Relaxed structures from a DFT study of the aqueous cleavage of the In-N bond of In(OH)2(H2O)-NH2 (a cluster model of InN) by H3PO4; 3 further explicit waters

They can include metastable forms and fragments. Learned potentials proposed many of the starting structures.

The reactants' complex (15 H, 1 In, 1 N, 10 O and 1 P atoms, singlet), relaxed in B3LYP-D4 in a continuum of water:
28
pbc="F F F"
O 0.438 -0.507 1.535
In -0.244 1.216 0.614
O -0.825 1.032 -1.371
O 1.881 1.771 0.018
N -0.358 3.131 1.69
O -2.236 -3.64 -1.145
P -1.827 -2.315 -0.586
O -0.749 -2.581 0.561
O -1.025 -1.51 -1.726
O -2.926 -1.413 -0.055
O 2.94 -0.636 -0.033
O -2.354 0.725 1.25
O 1.684 -2.068 -1.956
H 1.368 -0.653 1.283
H -1.697 1.436 -1.504
H 2.396 0.916 -0.084
H 1.931 2.227 -0.838
H -1.248 3.239 2.186
H 0.395 3.215 2.381
H -0.301 -1.746 0.953
H -0.268 3.923 1.045
H -0.987 -0.491 -1.598
H 2.533 -1.171 -0.766
H 3.893 -0.805 -0.068
H -2.443 0.547 2.2
H -2.614 -0.14 0.768
H 1.93 -1.806 -2.856
H 0.714 -1.897 -1.898

The products' complex (15 H, 1 In, 1 N, 10 O and 1 P atoms, singlet), relaxed in B3LYP-D4 in a continuum of water:
28
pbc="F F F"
O 0.45 2.583 1.044
In 0.694 0.303 1.16
O 2.539 0.198 2.073
O 0.647 -1.95 0.966
N -3.064 0.338 0.054
O -0.573 2.443 -1.36
P -0.193 1.07 -1.881
O 0.858 0.406 -0.948
O -1.359 0.137 -2.149
O 0.541 1.217 -3.317
O -0.87 -2.374 -1.205
O -1.184 0.286 2.027
O 3.378 -2.146 1.02
H 1.306 3.04 1.029
H 3.021 1.033 1.973
H 1.581 -2.245 0.828
H 0.117 -2.183 0.151
H -2.529 0.248 -0.844
H -3.725 -0.439 0.149
H 0.057 2.695 0.119
H -3.585 1.22 0.06
H -1.733 -2.759 -0.991
H 3.245 -1.233 1.393
H -1.07 -1.473 -1.574
H -2.366 0.322 0.859
H -1.309 -0.555 2.494
H 1.297 1.828 -3.303
H 3.828 -2.011 0.173

An intermediate (15 H, 1 In, 1 N, 10 O and 1 P atoms, singlet), relaxed in B3LYP-D4 in a continuum of water:
28
pbc="F F F"
O -0.4 -0.255 2.3
In -0.961 0.847 0.385
O -0.985 1.663 -1.758
O -1.294 -1.15 -0.648
N -0.59 2.893 1.267
O 2.296 -1.098 -1.249
P 2.128 -0.423 0.091
O 1.153 0.776 0.031
O 3.587 0.218 0.408
O 1.76 -1.347 1.252
O 0.238 -0.502 -2.826
O -2.993 1.018 0.777
O -0.11 -3.175 0.652
H -1.045 -0.933 2.559
H -0.537 0.978 -2.322
H 0.221 -3.857 0.05
H 3.638 0.633 1.285
H -1.882 1.76 -2.116
H -1.459 3.387 1.487
H 0.444 -0.745 2.053
H -0.05 2.829 2.135
H 1.077 -0.729 -2.329
H -0.897 -1.936 -0.176
H 0.333 -0.846 -3.726
H -3.451 0.23 0.448
H -0.844 -1.112 -1.526
H -0.056 3.486 0.625
H 0.679 -2.61 0.874

An intermediate (15 H, 1 In, 1 N, 10 O and 1 P atoms, singlet), relaxed in B3LYP-D4 in a continuum of water:
28
pbc="F F F"
O 3.194 -0.516 -0.976
In 1.219 -0.368 -0.371
O 1.739 1.139 1.267
O 0.718 -1.869 -1.996
N 0.964 -1.945 1.198
O -1.565 2.453 -0.3
P -1.047 1.204 -1.157
O -1.957 1.103 -2.35
O 0.456 1.395 -1.496
O -1.025 -0.052 -0.236
O -0.506 2.265 2.171
O -1.616 -0.165 2.374
O -1.259 -1.172 -3.62
H 3.724 0.148 -0.51
H 2.229 0.754 2.011
H -0.034 -1.615 -2.616
H 1.483 -2.056 -2.563
H 1.832 -2.137 1.707
H 0.261 -1.647 1.882
H 0.643 -2.83 0.795
H -1.169 2.501 0.612
H -2.563 -0.272 2.545
H 0.951 1.604 1.665
H -0.997 1.454 2.467
H -1.519 -0.163 1.385
H -0.564 2.919 2.884
H -1.598 -0.331 -3.206
H -1.995 -1.8 -3.566

A reactant or product on its own (6 H, 1 In, 7 O and 1 P atoms, singlet), relaxed in B3LYP-D4 in a continuum of water:
15
pbc="F F F"
O 0.411 1.061 3.159
P 0.146 0.412 1.856
O -1.429 0.412 1.479
O 0.571 -1.114 1.895
O 0.763 1.063 0.609
In 0.717 0.148 -1.31
O 1.583 1.032 -2.892
O 0.771 -1.787 -0.627
O -1.491 0.422 -1.338
H -2.01 -0.008 2.136
H 0.672 -1.52 0.968
H 1.499 1.995 -2.801
H 1.591 -2.236 -0.888
H -1.982 -0.252 -1.839
H -1.81 0.37 -0.408
